Relaxed structures from a DFT study of Be on Ga's site at the Ga core of the 30° Shockley partial in GaAs (F-43m)

They can include metastable forms and reference structures, such as a clean host or a free molecule. Learned potentials proposed many of the starting structures, and made any amorphous part.

The defect in the dipole's cell (As288BeGa287, charge -1), relaxed in r2SCAN:
576
Lattice="21.4436 -19.6645 0.9696 20.3312 19.6645 -0.8532 0 0 16.0337" pbc="T T T"
As 12.494 9.41 -0.36
Ga 28.729 10.217 -0.29
As 17.196 6.133 -0.183
As 24.155 6.12 -0.152
Ga 19.518 6.942 -0.15
Ga 26.465 6.93 -0.208
As 19.49 9.395 -0.163
As 26.43 9.384 -0.21
Ga 14.83 10.22 -0.233
Ga 21.808 10.206 -0.158
As 14.856 12.679 -0.206
Ga 24.117 13.475 -0.15
As 21.916 2.85 -0.07
Ga 17.262 3.682 -0.117
Ga 24.224 3.667 -0.097
As 21.807 12.661 -0.122
Ga 17.187 13.494 -0.133
As 24.138 15.931 -0.075
Ga 22.027 0.397 0.046
As 17.249 15.949 -0.05
Ga 19.58 16.781 -0.019
As 12.968 -0.458 0.142
Ga 15.214 0.413 0.053
Ga 26.862 -2.856 0.235
Ga 12.987 -2.92 0.288
As 29.295 -6.932 0.401
As 31.647 -3.577 0.393
Ga 10.734 -6.313 0.469
Ga 31.624 -6.057 0.494
As 10.758 -3.901 0.476
As 8.395 -7.012 0.595
Ga 6.101 -2.903 0.72
Ga 34.005 -2.79 0.856
As 6.141 -0.427 0.86
Ga 3.901 0.442 0.967
As 41.22 -0.422 1.098
Ga 38.926 0.415 1.152
As 4.217 2.885 1.203
As 34.169 -0.351 1.266
Ga 6.577 3.688 1.267
Ga 34.51 3.724 1.445
As 6.635 6.146 1.369
As 34.524 6.175 1.522
Ga 8.979 6.933 1.556
Ga 11.327 10.26 1.617
As 11.427 2.81 1.683
As 32.197 3 1.66
As 13.689 6.133 1.722
Ga 29.924 6.983 1.656
As 29.897 9.426 1.69
As 9.583 -0.624 1.766
Ga 13.743 3.676 1.798
Ga 27.697 3.674 1.841
As 27.63 6.131 1.788
Ga 16.018 6.948 1.806
As 16.001 9.404 1.785
As 22.964 9.387 1.843
Ga 18.328 10.216 1.838
Ga 25.275 10.197 1.803
As 25.265 12.65 1.835
As 18.434 2.856 1.911
As 25.393 2.856 1.909
Ga 20.748 3.669 1.921
As 20.681 6.122 1.863
Ga 22.996 6.933 1.853
As 18.34 12.672 1.874
Ga 20.661 13.488 1.893
As 23.221 -0.421 2.049
As 30.046 -0.404 1.955
Ga 25.524 0.403 2.01
As 20.709 15.943 1.976
Ga 23.025 16.774 1.959
As 16.277 -0.417 2.114
Ga 11.766 0.397 2.076
Ga 18.576 0.406 2.07
As 18.707 -16.788 2.191
Ga 21.019 -15.963 2.169
As 21.099 -13.506 2.248
As 21.043 -3.688 2.19
Ga 16.408 -2.872 2.216
Ga 23.355 -2.872 2.192
Ga 16.492 -12.684 2.302
Ga 23.417 -12.688 2.26
As 16.499 -10.229 2.332
As 23.446 -10.23 2.288
Ga 18.804 -9.413 2.289
Ga 25.77 -9.414 2.332
As 18.787 -6.958 2.274
As 25.766 -6.957 2.306
Ga 21.098 -6.142 2.257
As 14.116 -3.708 2.307
As 28.053 -3.677 2.284
Ga 30.375 -2.815 2.319
Ga 14.156 -6.164 2.35
Ga 28.092 -6.132 2.377
Ga 9.558 -3.014 2.408
Ga 32.177 0.664 2.368
As 30.448 -10.255 2.484
Ga 11.886 -9.46 2.454
As 11.865 -7.011 2.492
As 32.793 -6.929 2.535
Ga 7.237 -6.205 2.614
As 7.252 -3.759 2.67
Ga 7.495 0.414 2.748
Ga 35.135 -6.141 2.756
As 35.19 -3.685 2.841
Ga 37.547 -2.884 2.937
As 2.831 -0.425 2.976
Ga 0.545 0.42 3.034
As 37.79 -0.434 3.143
Ga 35.506 0.373 3.238
As 7.794 2.828 3.26
As 35.61 2.859 3.44
Ga 33.388 6.977 3.547
Ga 10.168 3.588 3.608
As 10.162 6.074 3.594
As 12.494 9.409 3.649
Ga 31.096 3.844 3.676
As 31.054 6.26 3.674
Ga 12.492 6.935 3.7
Ga 28.743 10.216 3.714
As 14.927 2.854 3.846
As 28.848 2.862 3.841
As 17.191 6.126 3.827
Ga 26.473 6.942 3.797
As 19.491 9.394 3.845
As 26.436 9.395 3.796
Ga 14.827 10.226 3.777
As 14.846 12.688 3.806
As 21.922 2.853 3.934
Ga 17.255 3.671 3.896
Ga 24.228 3.668 3.908
As 24.163 6.122 3.854
Ga 19.514 6.939 3.86
Ga 21.81 10.209 3.851
As 21.818 12.666 3.885
Ga 17.18 13.492 3.882
Ga 24.133 13.485 3.857
As 24.182 15.945 3.93
Ga 22.063 0.401 4.044
Ga 28.919 0.382 3.981
As 17.234 15.946 3.975
Ga 19.562 16.776 3.995
As 19.767 -0.419 4.064
As 26.631 -0.421 4.059
Ga 15.057 0.409 4.087
As 22.174 -16.783 4.167
Ga 17.572 -15.971 4.224
Ga 24.503 -15.954 4.182
As 17.577 -3.692 4.218
As 24.531 -3.692 4.22
Ga 19.878 -2.871 4.185
As 12.732 -0.437 4.198
As 17.635 -13.51 4.295
As 24.579 -13.499 4.268
Ga 19.942 -12.69 4.263
Ga 26.911 -12.685 4.331
As 19.961 -10.231 4.291
Ga 15.349 -9.42 4.347
Ga 22.276 -9.414 4.289
As 15.327 -6.968 4.34
As 22.263 -6.958 4.271
Ga 17.629 -6.146 4.279
Ga 24.584 -6.146 4.295
Ga 12.94 -2.887 4.3
Ga 26.85 -2.865 4.253
As 13.051 -10.249 4.435
As 26.948 -10.223 4.351
As 29.298 -6.931 4.409
As 31.66 -3.579 4.399
Ga 29.282 -9.404 4.46
Ga 10.676 -6.152 4.484
Ga 31.629 -6.06 4.5
As 10.638 -3.669 4.5
As 8.387 -6.998 4.602
Ga 6.17 -2.904 4.722
As 6.416 -0.439 4.818
Ga 34.043 -2.836 4.854
Ga 4.088 0.416 4.939
Ga 32.259 0.654 4.852
As 41.151 -0.424 5.129
Ga 38.861 0.415 5.202
As 4.242 2.873 5.202
As 34.383 -0.426 5.272
Ga 6.591 3.677 5.26
As 6.644 6.139 5.365
Ga 34.517 3.746 5.481
As 34.535 6.188 5.541
As 32.23 2.977 5.634
Ga 8.984 6.933 5.557
Ga 11.327 10.261 5.625
As 11.384 2.786 5.714
As 13.677 6.115 5.735
Ga 29.911 6.999 5.707
As 29.892 9.438 5.712
Ga 13.722 3.651 5.816
Ga 27.679 3.679 5.83
As 27.622 6.136 5.798
Ga 16.01 6.938 5.814
As 15.998 9.397 5.791
Ga 18.326 10.211 5.846
Ga 25.274 10.192 5.813
As 25.26 12.643 5.849
As 18.441 2.857 5.917
As 25.38 2.854 5.921
Ga 20.755 3.669 5.929
As 20.684 6.122 5.869
Ga 22.999 6.931 5.858
As 22.963 9.385 5.85
As 18.343 12.667 5.88
Ga 20.664 13.487 5.897
As 30.247 -0.348 5.952
Ga 18.595 0.407 6.042
As 20.717 15.943 5.976
Ga 23.033 16.78 5.952
As 16.303 -0.422 6.061
As 23.195 -0.423 6.077
Ga 25.487 0.401 6.051
As 18.71 -16.787 6.219
Ga 21.025 -15.959 6.187
As 21.039 -3.689 6.205
Ga 16.41 -2.875 6.21
Ga 23.351 -2.874 6.205
As 21.097 -13.503 6.261
Ga 16.504 -12.674 6.317
Ga 23.415 -12.679 6.271
As 16.501 -10.222 6.347
As 23.447 -10.222 6.298
Ga 18.808 -9.41 6.302
Ga 25.773 -9.406 6.343
As 18.785 -6.956 6.288
As 25.774 -6.948 6.315
Ga 14.162 -6.166 6.346
Ga 21.096 -6.142 6.27
As 14.118 -3.712 6.285
As 28.076 -3.658 6.289
Ga 30.403 -2.78 6.32
Ga 11.624 0.384 6.271
Ga 11.882 -9.453 6.44
As 11.867 -7.009 6.436
Ga 28.103 -6.118 6.385
As 30.449 -10.256 6.49
As 32.789 -6.928 6.547
Ga 7.231 -6.218 6.633
Ga 9.525 -3.014 6.625
As 7.226 -3.777 6.715
Ga 35.13 -6.139 6.778
As 35.174 -3.681 6.881
As 2.87 -0.417 6.915
Ga 7.351 0.434 6.947
Ga 37.526 -2.872 6.959
Ga 0.577 0.421 6.994
As 37.703 -0.415 7.203
As 9.517 -0.619 7.254
Ga 35.405 0.451 7.34
As 7.757 2.854 7.287
As 35.594 2.906 7.492
Ga 10.146 3.606 7.63
As 10.153 6.085 7.605
Ga 33.381 6.982 7.574
Ga 31.098 3.725 7.68
As 31.074 6.179 7.676
Ga 12.488 6.937 7.708
As 12.494 9.41 7.657
Ga 28.729 10.218 7.731
As 28.821 2.885 7.843
As 17.196 6.133 7.834
Ga 26.465 6.93 7.813
As 26.43 9.383 7.807
Ga 14.83 10.22 7.784
As 14.855 12.679 7.812
Ga 29.009 0.441 7.921
As 14.948 2.853 7.853
As 21.918 2.85 7.948
Ga 17.262 3.682 7.899
Ga 24.228 3.667 7.924
As 24.155 6.12 7.866
Ga 19.518 6.942 7.867
As 19.49 9.395 7.854
Ga 21.808 10.206 7.86
As 21.807 12.661 7.895
Ga 17.187 13.494 7.886
Ga 24.117 13.475 7.866
As 24.138 15.93 7.942
As 26.705 -0.409 8.037
As 17.249 15.949 7.974
Ga 19.58 16.781 7.999
As 19.725 -0.417 8.083
Ga 15.214 0.413 8.07
Ga 22.029 0.398 8.065
As 22.184 -16.784 8.176
Ga 17.573 -15.966 8.249
Ga 24.513 -15.957 8.184
As 17.56 -3.688 8.229
As 24.541 -3.685 8.227
Ga 19.865 -2.869 8.195
As 12.968 -0.457 8.159
As 17.634 -13.506 8.312
As 24.583 -13.501 8.269
Ga 19.942 -12.688 8.276
Ga 26.917 -12.694 8.334
As 19.965 -10.23 8.302
Ga 22.279 -9.412 8.3
As 22.27 -6.956 8.279
Ga 17.617 -6.143 8.291
Ga 24.589 -6.139 8.302
Ga 12.987 -2.92 8.305
Ga 26.862 -2.857 8.254
As 13.03 -10.229 8.447
As 26.949 -10.23 8.357
Ga 15.338 -9.419 8.363
As 15.311 -6.964 8.353
As 29.294 -6.933 8.419
As 31.646 -3.578 8.413
Ga 29.281 -9.407 8.467
Ga 10.735 -6.314 8.489
Ga 31.624 -6.059 8.512
As 10.758 -3.902 8.494
As 8.395 -7.011 8.612
Ga 6.101 -2.903 8.737
Ga 34.004 -2.788 8.884
As 6.141 -0.428 8.877
Ga 3.902 0.442 8.984
As 41.22 -0.422 9.117
Ga 38.927 0.416 9.183
As 4.218 2.885 9.221
As 34.169 -0.351 9.307
Ga 6.578 3.687 9.284
As 6.635 6.145 9.386
Ga 34.514 3.729 9.575
As 34.527 6.178 9.561
Ga 8.979 6.933 9.573
Ga 11.328 10.259 9.634
As 11.426 2.81 9.699
As 32.198 3.005 9.696
As 13.689 6.133 9.738
Ga 29.921 6.988 9.695
As 29.896 9.429 9.711
As 9.583 -0.624 9.783
Ga 13.743 3.676 9.815
As 27.629 6.131 9.808
Ga 16.018 6.948 9.823
As 16.002 9.404 9.802
Ga 25.275 10.197 9.821
As 18.434 2.856 9.928
As 25.395 2.856 9.932
Ga 20.748 3.669 9.938
Ga 27.701 3.674 9.879
As 20.682 6.122 9.88
Ga 22.997 6.933 9.871
As 22.964 9.387 9.86
Ga 18.328 10.216 9.856
As 25.265 12.65 9.852
As 18.34 12.672 9.892
Ga 20.66 13.489 9.91
As 30.051 -0.403 9.981
Ga 25.527 0.402 10.032
As 20.709 15.944 9.995
Ga 23.025 16.774 9.976
As 16.277 -0.417 10.131
As 23.223 -0.42 10.067
Ga 11.766 0.397 10.093
Ga 18.576 0.407 10.087
As 18.711 -16.788 10.238
Ga 21.023 -15.962 10.198
As 21.043 -3.687 10.208
Ga 16.408 -2.871 10.234
Ga 23.356 -2.871 10.21
As 21.099 -13.506 10.271
Ga 16.495 -12.682 10.338
Ga 23.417 -12.688 10.28
As 23.446 -10.23 10.307
Ga 18.805 -9.412 10.309
Ga 25.769 -9.414 10.35
As 18.787 -6.957 10.291
As 25.766 -6.957 10.323
Ga 21.098 -6.141 10.275
As 14.115 -3.707 10.324
As 28.052 -3.676 10.302
Ga 30.375 -2.814 10.34
As 16.5 -10.227 10.354
Ga 14.156 -6.164 10.37
Ga 28.091 -6.131 10.395
Ga 9.558 -3.014 10.425
Ga 32.175 0.671 10.412
As 30.448 -10.256 10.501
Ga 11.886 -9.46 10.492
As 11.865 -7.011 10.515
As 32.793 -6.93 10.553
Ga 7.237 -6.205 10.632
As 7.252 -3.759 10.687
Ga 35.135 -6.142 10.774
Ga 7.495 0.413 10.764
As 35.189 -3.688 10.862
Ga 37.539 -2.873 10.956
As 2.832 -0.425 10.993
Ga 0.545 0.42 11.054
As 37.774 -0.423 11.166
Ga 35.503 0.438 11.278
As 7.795 2.828 11.277
As 35.544 2.905 11.605
Ga 10.168 3.588 11.625
As 10.163 6.074 11.611
Ga 33.41 6.949 11.622
Ga 31.132 3.838 11.747
As 31.063 6.257 11.696
Ga 12.492 6.935 11.717
As 12.494 9.409 11.666
Ga 28.743 10.216 11.737
As 17.19 6.126 11.844
Ga 26.473 6.941 11.818
As 26.436 9.395 11.814
Ga 14.828 10.225 11.794
As 14.847 12.686 11.823
As 14.927 2.854 11.863
As 28.87 2.866 11.87
Ga 17.254 3.671 11.912
Ga 24.226 3.668 11.928
As 24.163 6.122 11.872
Ga 19.514 6.939 11.876
As 19.491 9.394 11.862
Ga 21.81 10.209 11.868
As 21.818 12.666 11.901
Ga 17.178 13.497 11.899
Ga 24.132 13.485 11.874
As 24.182 15.945 11.947
Ga 28.927 0.388 12.008
As 21.921 2.852 11.952
As 17.23 15.952 11.991
Ga 19.558 16.779 12.012
As 19.767 -0.42 12.081
As 26.637 -0.419 12.079
Ga 15.057 0.409 12.104
Ga 22.062 0.401 12.061
As 22.178 -16.783 12.191
Ga 24.505 -15.954 12.201
As 17.576 -3.694 12.235
As 24.531 -3.692 12.237
Ga 19.877 -2.872 12.203
As 12.732 -0.437 12.215
Ga 17.513 -15.983 12.258
As 17.629 -13.518 12.325
As 24.58 -13.499 12.286
Ga 19.931 -12.694 12.284
Ga 26.911 -12.684 12.349
As 19.961 -10.234 12.309
Ga 22.274 -9.415 12.307
As 22.263 -6.959 12.288
Ga 17.628 -6.148 12.298
Ga 24.583 -6.145 12.312
Ga 12.94 -2.887 12.317
Ga 26.85 -2.863 12.272
As 26.948 -10.223 12.368
Ga 15.346 -9.422 12.373
As 15.326 -6.97 12.358
As 29.297 -6.931 12.426
As 31.66 -3.58 12.416
As 13.056 -10.268 12.462
Ga 29.282 -9.403 12.477
Ga 10.675 -6.15 12.504
Ga 31.628 -6.059 12.518
As 10.638 -3.668 12.517
As 8.386 -6.998 12.62
Ga 6.17 -2.904 12.739
As 6.416 -0.439 12.835
Ga 34.04 -2.827 12.869
Ga 32.28 0.717 12.897
Ga 4.089 0.415 12.956
As 41.147 -0.423 13.146
Ga 38.858 0.425 13.219
As 4.246 2.873 13.219
As 34.378 -0.429 13.288
Ga 6.593 3.677 13.277
As 6.645 6.139 13.382
Be 34.511 3.753 13.511
As 32.389 3.038 13.647
As 34.534 6.025 13.557
Ga 8.985 6.933 13.575
Ga 11.327 10.262 13.642
As 11.384 2.786 13.731
Ga 29.919 6.993 13.727
As 29.895 9.434 13.73
Ga 13.722 3.651 13.833
Ga 27.683 3.677 13.847
As 13.677 6.115 13.752
As 27.625 6.135 13.815
Ga 16.01 6.938 13.831
As 15.998 9.397 13.808
Ga 25.274 10.193 13.83
As 18.44 2.856 13.934
As 25.381 2.854 13.938
Ga 20.752 3.669 13.945
As 20.684 6.122 13.886
Ga 22.998 6.932 13.875
As 22.962 9.385 13.867
Ga 18.326 10.211 13.862
As 25.259 12.644 13.866
As 18.343 12.667 13.895
Ga 20.663 13.488 13.913
As 30.266 -0.331 13.972
As 20.716 15.943 13.991
Ga 23.032 16.78 13.969
As 16.302 -0.423 14.078
As 23.194 -0.425 14.093
Ga 18.594 0.406 14.059
Ga 25.486 0.401 14.066
As 18.702 -16.781 14.237
Ga 21.014 -15.96 14.204
As 21.037 -3.692 14.222
Ga 16.41 -2.876 14.227
Ga 23.349 -2.876 14.221
As 21.096 -13.503 14.278
Ga 16.443 -12.703 14.336
Ga 23.412 -12.679 14.288
As 23.448 -10.222 14.314
Ga 18.799 -9.422 14.319
As 18.782 -6.965 14.305
As 25.776 -6.946 14.331
Ga 21.092 -6.147 14.286
As 14.118 -3.712 14.302
As 28.081 -3.652 14.306
Ga 30.408 -2.765 14.334
Ga 11.625 0.384 14.288
As 16.495 -10.243 14.364
Ga 25.773 -9.405 14.36
Ga 14.162 -6.167 14.363
Ga 28.105 -6.114 14.401
As 30.45 -10.256 14.507
Ga 11.886 -9.457 14.458
As 11.867 -7.012 14.453
As 32.79 -6.929 14.563
Ga 7.231 -6.218 14.65
Ga 9.524 -3.013 14.642
As 7.226 -3.776 14.732
Ga 35.13 -6.139 14.794
As 35.173 -3.684 14.892
As 2.87 -0.417 14.931
Ga 37.52 -2.861 14.975
Ga 0.577 0.421 15.008
Ga 7.351 0.435 14.964
As 37.688 -0.404 15.216
As 9.516 -0.617 15.271
Ga 35.399 0.507 15.334
As 7.757 2.855 15.305
As 35.516 2.961 15.363
Ga 33.404 6.95 15.53
Ga 10.147 3.606 15.648
Ga 31.132 3.7 15.633
As 10.154 6.085 15.622
As 31.087 6.163 15.688
Ga 12.488 6.937 15.725
Ga 29.005 0.445 15.927
As 14.948 2.852 15.87
As 28.839 2.888 15.85
As 19.724 -0.418 16.099
As 26.703 -0.409 16.052
As 22.186 -16.784 16.187
Ga 24.513 -15.956 16.199
As 17.56 -3.69 16.245
As 24.541 -3.685 16.243
Ga 19.864 -2.87 16.212
Ga 17.513 -15.975 16.251
As 17.628 -13.512 16.317
As 24.584 -13.501 16.284
Ga 19.931 -12.691 16.289
As 19.964 -10.233 16.318
Ga 22.277 -9.413 16.316
As 22.269 -6.957 16.296
Ga 17.615 -6.146 16.306
Ga 24.589 -6.14 16.318
Ga 26.917 -12.694 16.35
As 26.95 -10.229 16.374
Ga 15.334 -9.424 16.371
As 15.311 -6.967 16.369
As 13.034 -10.252 16.455
Ga 29.282 -9.406 16.483
